Relaxed structures from a DFT study of SiH4 adsorbed on α-quartz SiO2(0001) with 9.7 F per nm²

They can include metastable forms and reference structures, such as a clean host or a free molecule. Learned potentials proposed many of the starting structures, and made any amorphous part.

A slab (F14H18O70Si36), relaxed in r2SCAN+rVV10 with the first 56 atoms held:
138
Lattice="12.8783 0 0 -6.4392 11.153 0 0 0 27" pbc="T T F"
O 4.898 0.035 5
H 0.004 0.703 5.009
O 0.299 1.628 5
H 8.283 2.296 5.009
O 8.578 3.221 5
H 3.683 3.89 5.009
O 3.978 4.815 5
H -0.916 5.483 5.009
O -0.621 6.408 5
H 7.363 7.076 5.009
O 7.658 8.001 5
H 2.764 8.669 5.009
O 3.058 9.595 5
H -1.836 10.263 5.009
H 6.634 0.006 5.192
H 2.035 1.599 5.192
H 10.314 3.192 5.192
H 5.714 4.786 5.192
H 1.115 6.379 5.192
H -3.485 7.972 5.192
H 4.794 9.565 5.192
O 7.541 0.274 5.441
O 2.942 1.867 5.441
O -1.658 3.46 5.441
O 6.621 5.053 5.441
O 2.022 6.647 5.441
O -2.578 8.24 5.441
O 5.701 9.833 5.441
Si 4.106 0.968 6.098
Si -0.493 2.562 6.098
Si 7.786 4.155 6.098
Si 3.187 5.748 6.098
Si -1.413 7.341 6.098
Si 6.866 8.935 6.098
Si 2.267 10.528 6.098
O 9.677 0.513 6.697
O 5.077 2.107 6.697
O 0.478 3.7 6.697
O 8.757 5.293 6.697
O 4.157 6.887 6.697
O -0.442 8.48 6.697
O -5.042 10.073 6.697
O -0.869 1.538 7.291
O 7.41 3.131 7.291
O 2.81 4.724 7.291
O -1.789 6.317 7.291
O 6.49 7.911 7.291
O 1.891 9.504 7.291
O -2.709 11.097 7.291
Si 10.744 0.739 7.89
Si 6.144 2.333 7.89
Si 1.545 3.926 7.89
Si -3.054 5.519 7.89
Si 5.224 7.113 7.89
Si 0.625 8.706 7.89
Si -3.974 10.299 7.89
O 6.64 0.921 8.491
O 2.04 2.515 8.492
O 10.319 4.107 8.491
O 5.719 5.701 8.49
O 1.122 7.295 8.49
O -3.479 8.887 8.49
O 4.803 10.481 8.49
O 10.046 1.575 9.086
O 5.443 3.168 9.084
O 0.846 4.763 9.085
O 9.128 6.356 9.087
O 4.526 7.949 9.086
O -0.073 9.542 9.086
O -4.673 11.135 9.085
Si 1.714 1.477 9.688
Si 9.992 3.07 9.687
Si 5.391 4.663 9.686
Si 0.795 6.258 9.686
Si -3.803 7.851 9.688
Si 4.476 9.444 9.687
Si -0.125 11.037 9.687
O 4.848 0.148 10.302
O 0.248 1.743 10.305
O 8.524 3.332 10.3
O 3.925 4.928 10.3
O -0.67 6.527 10.302
O 7.61 8.114 10.304
O 3.01 9.712 10.3
O 7.402 0.077 10.866
O 2.802 1.668 10.867
O -1.798 3.262 10.867
O 6.478 4.852 10.866
O 1.883 6.45 10.866
O -2.712 8.049 10.865
O 5.564 9.635 10.866
Si 4.11 0.963 11.489
Si -0.49 2.559 11.491
Si 7.787 4.147 11.487
Si 3.191 5.744 11.488
Si -1.409 7.338 11.491
Si 6.872 8.93 11.49
Si 2.272 10.526 11.488
O 9.684 0.506 12.098
O 5.084 2.096 12.098
O 0.483 3.692 12.102
O 8.76 5.282 12.093
O 4.167 6.875 12.096
O -0.433 8.463 12.112
O -5.032 10.062 12.101
O -0.871 1.548 12.689
O 7.409 3.136 12.685
O 2.811 4.732 12.685
O -1.799 6.319 12.676
O 6.489 7.919 12.688
O 1.893 9.512 12.682
O -2.708 11.104 12.687
Si 10.805 0.651 13.245
Si 6.207 2.24 13.245
Si 1.611 3.833 13.243
Si -2.999 5.428 13.242
Si 5.288 7.021 13.244
Si 0.698 8.611 13.249
Si -3.909 10.207 13.246
F 6.774 0.827 13.64
F 2.177 2.42 13.636
F 10.444 4.016 13.643
F 5.855 5.609 13.64
F 1.28 7.201 13.636
F -3.341 8.794 13.642
F 4.934 10.391 13.64
F 10.179 1.276 14.532
F 5.582 2.868 14.531
F 0.992 4.457 14.536
F 9.238 6.055 14.522
F 4.66 7.648 14.53
F 0.088 9.242 14.54
F -4.533 10.834 14.533
H -0.964 6.684 15.331
H -1.447 4.642 16.517
Si -0.961 6.034 16.662
H 0.417 6.035 17.202
H -1.86 6.786 17.567

A slab (F14H18O70Si36), relaxed in r2SCAN+rVV10 with the first 56 atoms held:
138
Lattice="12.8783 0 0 -6.4392 11.153 0 0 0 27" pbc="T T F"
O 4.898 0.035 5
H 0.004 0.703 5.009
O 0.299 1.628 5
H 8.283 2.296 5.009
O 8.578 3.221 5
H 3.683 3.89 5.009
O 3.978 4.815 5
H -0.916 5.483 5.009
O -0.621 6.408 5
H 7.363 7.076 5.009
O 7.658 8.001 5
H 2.764 8.669 5.009
O 3.058 9.595 5
H -1.836 10.263 5.009
H 6.634 0.006 5.192
H 2.035 1.599 5.192
H 10.314 3.192 5.192
H 5.714 4.786 5.192
H 1.115 6.379 5.192
H -3.485 7.972 5.192
H 4.794 9.565 5.192
O 7.541 0.274 5.441
O 2.942 1.867 5.441
O -1.658 3.46 5.441
O 6.621 5.053 5.441
O 2.022 6.647 5.441
O -2.578 8.24 5.441
O 5.701 9.833 5.441
Si 4.106 0.968 6.098
Si -0.493 2.562 6.098
Si 7.786 4.155 6.098
Si 3.187 5.748 6.098
Si -1.413 7.341 6.098
Si 6.866 8.935 6.098
Si 2.267 10.528 6.098
O 9.677 0.513 6.697
O 5.077 2.107 6.697
O 0.478 3.7 6.697
O 8.757 5.293 6.697
O 4.157 6.887 6.697
O -0.442 8.48 6.697
O -5.042 10.073 6.697
O -0.869 1.538 7.291
O 7.41 3.131 7.291
O 2.81 4.724 7.291
O -1.789 6.317 7.291
O 6.49 7.911 7.291
O 1.891 9.504 7.291
O -2.709 11.097 7.291
Si 10.744 0.739 7.89
Si 6.144 2.333 7.89
Si 1.545 3.926 7.89
Si -3.054 5.519 7.89
Si 5.224 7.113 7.89
Si 0.625 8.706 7.89
Si -3.974 10.299 7.89
O 6.642 0.922 8.489
O 2.041 2.514 8.49
O 10.319 4.107 8.491
O 5.719 5.702 8.491
O 1.121 7.295 8.491
O -3.477 8.888 8.49
O 4.801 10.481 8.489
O 10.044 1.575 9.085
O 5.447 3.169 9.086
O 0.845 4.761 9.085
O 9.126 6.356 9.085
O 4.527 7.95 9.086
O -0.073 9.542 9.085
O -4.672 11.135 9.086
Si 1.714 1.477 9.686
Si 9.992 3.07 9.687
Si 5.393 4.664 9.688
Si 0.792 6.256 9.686
Si -3.803 7.851 9.686
Si 4.476 9.445 9.687
Si -0.125 11.038 9.686
O 4.848 0.152 10.299
O 0.248 1.742 10.301
O 8.526 3.337 10.304
O 3.925 4.926 10.3
O -0.674 6.521 10.3
O 7.61 8.119 10.302
O 3.011 9.71 10.305
O 7.403 0.076 10.866
O 2.802 1.67 10.866
O -1.798 3.261 10.866
O 6.48 4.856 10.868
O 1.879 6.445 10.867
O -2.715 8.043 10.866
O 5.568 9.642 10.863
Si 4.112 0.966 11.486
Si -0.489 2.556 11.488
Si 7.789 4.153 11.49
Si 3.188 5.74 11.488
Si -1.408 7.337 11.489
Si 6.871 8.931 11.489
Si 2.271 10.526 11.49
O 9.683 0.507 12.1
O 5.085 2.1 12.095
O 0.485 3.689 12.097
O 8.763 5.286 12.1
O 4.162 6.873 12.095
O -0.431 8.468 12.096
O -5.032 10.057 12.111
O -0.868 1.544 12.686
O 7.408 3.143 12.689
O 2.809 4.728 12.685
O -1.788 6.324 12.685
O 6.481 7.913 12.676
O 1.89 9.514 12.687
O -2.706 11.107 12.682
Si 10.811 0.644 13.242
Si 6.206 2.244 13.244
Si 1.607 3.833 13.244
Si -2.989 5.427 13.244
Si 5.278 7.027 13.245
Si 0.69 8.615 13.244
Si -3.899 10.202 13.246
F 6.773 0.831 13.639
F 2.172 2.419 13.64
F 10.456 4.011 13.633
F 1.259 7.203 13.64
F -3.319 8.793 13.634
F 4.939 10.38 13.622
F 5.842 5.62 13.662
F 10.193 1.261 14.537
F 5.578 2.87 14.53
F 0.982 4.461 14.53
F 9.27 6.05 14.535
F 4.632 7.667 14.517
F 0.062 9.241 14.529
F -4.511 10.831 14.54
H 7.355 8.157 15.368
H 5.989 9.893 16.357
Si 6.894 8.756 16.643
H 6.173 7.726 17.426
H -4.805 9.23 17.403

A slab (F14H18O70Si36), relaxed in r2SCAN+rVV10 with the first 56 atoms held:
138
Lattice="12.8783 0 0 -6.4392 11.153 0 0 0 27" pbc="T T F"
O 4.898 0.035 5
H 0.004 0.703 5.009
O 0.299 1.628 5
H 8.283 2.296 5.009
O 8.578 3.221 5
H 3.683 3.89 5.009
O 3.978 4.815 5
H -0.916 5.483 5.009
O -0.621 6.408 5
H 7.363 7.076 5.009
O 7.658 8.001 5
H 2.764 8.669 5.009
O 3.058 9.595 5
H -1.836 10.263 5.009
H 6.634 0.006 5.192
H 2.035 1.599 5.192
H 10.314 3.192 5.192
H 5.714 4.786 5.192
H 1.115 6.379 5.192
H -3.485 7.972 5.192
H 4.794 9.565 5.192
O 7.541 0.274 5.441
O 2.942 1.867 5.441
O -1.658 3.46 5.441
O 6.621 5.053 5.441
O 2.022 6.647 5.441
O -2.578 8.24 5.441
O 5.701 9.833 5.441
Si 4.106 0.968 6.098
Si -0.493 2.562 6.098
Si 7.786 4.155 6.098
Si 3.187 5.748 6.098
Si -1.413 7.341 6.098
Si 6.866 8.935 6.098
Si 2.267 10.528 6.098
O 9.677 0.513 6.697
O 5.077 2.107 6.697
O 0.478 3.7 6.697
O 8.757 5.293 6.697
O 4.157 6.887 6.697
O -0.442 8.48 6.697
O -5.042 10.073 6.697
O -0.869 1.538 7.291
O 7.41 3.131 7.291
O 2.81 4.724 7.291
O -1.789 6.317 7.291
O 6.49 7.911 7.291
O 1.891 9.504 7.291
O -2.709 11.097 7.291
Si 10.744 0.739 7.89
Si 6.144 2.333 7.89
Si 1.545 3.926 7.89
Si -3.054 5.519 7.89
Si 5.224 7.113 7.89
Si 0.625 8.706 7.89
Si -3.974 10.299 7.89
O 6.642 0.922 8.49
O 2.04 2.514 8.49
O 10.319 4.108 8.492
O 5.718 5.701 8.492
O 1.121 7.295 8.492
O -3.478 8.887 8.489
O 4.801 10.481 8.49
O 10.044 1.575 9.085
O 5.447 3.168 9.086
O 0.845 4.761 9.085
O 9.125 6.356 9.085
O 4.528 7.95 9.087
O -0.073 9.543 9.085
O -4.672 11.135 9.087
Si 1.714 1.477 9.687
Si 9.992 3.07 9.688
Si 5.392 4.663 9.688
Si 0.793 6.256 9.687
Si -3.804 7.851 9.686
Si 4.477 9.445 9.689
Si -0.123 11.038 9.687
O 4.85 0.152 10.301
O 0.248 1.742 10.303
O 8.527 3.338 10.305
O 3.924 4.923 10.3
O -0.673 6.52 10.301
O 7.611 8.12 10.305
O 3.012 9.708 10.306
O 7.404 0.076 10.866
O 2.803 1.671 10.865
O -1.797 3.261 10.867
O 6.48 4.856 10.869
O 1.88 6.445 10.867
O -2.713 8.043 10.864
O 5.568 9.643 10.865
Si 4.112 0.968 11.487
Si -0.489 2.557 11.489
Si 7.789 4.153 11.491
Si 3.188 5.739 11.488
Si -1.407 7.337 11.488
Si 6.871 8.932 11.492
Si 2.272 10.524 11.491
O 9.686 0.504 12.101
O 5.086 2.101 12.096
O 0.485 3.69 12.098
O 8.762 5.287 12.102
O 4.164 6.87 12.094
O -0.43 8.468 12.096
O -5.032 10.057 12.115
O -0.869 1.546 12.688
O 7.408 3.143 12.69
O 2.81 4.727 12.687
O -1.788 6.325 12.685
O 6.479 7.915 12.678
O 1.89 9.514 12.689
O -2.706 11.109 12.684
Si 10.809 0.649 13.247
Si 6.206 2.245 13.245
Si 1.607 3.832 13.245
Si -2.989 5.428 13.243
Si 5.276 7.028 13.248
Si 0.689 8.615 13.245
Si -3.894 10.196 13.245
F 6.774 0.832 13.639
F 2.171 2.418 13.641
F 10.455 4.013 13.636
F 1.257 7.203 13.642
F -3.305 8.784 13.611
F 4.939 10.39 13.643
F 5.844 5.622 13.665
F 10.184 1.276 14.534
F 5.579 2.87 14.531
F 0.982 4.46 14.532
F 9.271 6.051 14.536
F 4.625 7.666 14.517
F 0.059 9.241 14.53
F -4.497 10.809 14.551
H 7.258 8.207 15.309
Si 7.801 8.117 16.684
H -3.626 8.41 16.653
H 7.57 6.75 17.206
H 7.106 9.105 17.54
